Relaxed surfaces of Rb2Au3 (Immm)

Miller indices refer to the conventional cell with roughly a = 4.9 Å, b = 5.6 Å, c = 10.9 Å. A slab's termination, or an adsorbate's site, needn't be the most stable one. Unless it was free, the lattice is the bulk crystal's, which may come from another functional.

A (001) slab (9 Au and 6 Rb atoms), relaxed in r2SCAN:
15
Lattice="4.9794 0 0 0 5.5119 0 0 0 30.6995" pbc="T T F"
Rb 2.49 0 8.045
Au 0 1.37 10.029
Au 0 4.142 10.029
Au 2.49 2.756 10.116
Rb 2.49 0 12.149
Rb 0 2.756 13.253
Au 0 0 15.35
Au 2.49 1.39 15.35
Au 2.49 4.122 15.35
Rb 0 2.756 17.446
Rb 2.49 0 18.551
Au 2.49 2.756 20.583
Au 0 1.37 20.671
Au 0 4.142 20.671
Rb 2.49 0 22.655

A (100) slab (18 Au and 12 Rb atoms), relaxed in r2SCAN:
30
Lattice="5.5119 0 0 0 10.6231 0 0 0 28.3484" pbc="T T F"
Rb 2.756 2.134 7.434
Rb 2.756 8.489 7.434
Au 0 0 7.96
Au 1.359 5.312 8.047
Au 4.153 5.312 8.047
Au 1.405 0 10.434
Au 4.107 0 10.434
Rb 0 3.182 10.361
Rb 0 7.441 10.361
Au 2.756 5.312 10.498
Au 0 0 12.898
Rb 2.756 2.096 12.888
Rb 2.756 8.527 12.888
Au 1.369 5.312 12.97
Au 4.143 5.312 12.97
Au 1.387 0 15.379
Au 4.125 0 15.379
Rb 0 3.216 15.461
Au 2.756 5.312 15.451
Rb 0 7.407 15.461
Au 0 0 17.85
Au 1.351 5.312 17.915
Au 4.161 5.312 17.915
Rb 2.756 2.129 17.987
Rb 2.756 8.494 17.987
Au 1.397 0 20.302
Au 4.115 0 20.302
Au 2.756 5.312 20.389
Rb 0 3.177 20.914
Rb 0 7.446 20.914

A (112) slab (15 Au and 10 Rb atoms), relaxed in r2SCAN:
25
Lattice="6.4812 0 0 0.431 7.4155 0 0 0 29.5325" pbc="T T F"
Rb 0.975 5.515 8.007
Au 4.856 0.826 8.383
Au 4.813 3.482 8.844
Rb 1.719 1.735 8.948
Au 4.149 6.077 9.468
Au 2.951 4.162 11.01
Rb 5.101 1.376 11.576
Au 2.614 6.97 11.638
Rb 6.268 5.029 11.978
Au 1.845 2.202 12.508
Au 0.695 0.198 14.026
Rb 3.201 4.847 14.378
Au 0.312 2.949 14.766
Rb 3.904 1.051 15.154
Au 6.41 5.699 15.506
Au 5.261 3.695 17.024
Rb 0.837 0.868 17.555
Au 4.922 6.343 17.895
Rb 2.004 4.522 17.957
Au 4.154 1.736 18.522
Au 3.387 7.236 20.064
Rb 5.386 4.162 20.584
Au 2.292 2.415 20.688
Au 2.249 5.071 21.15
Rb 6.13 0.382 21.526
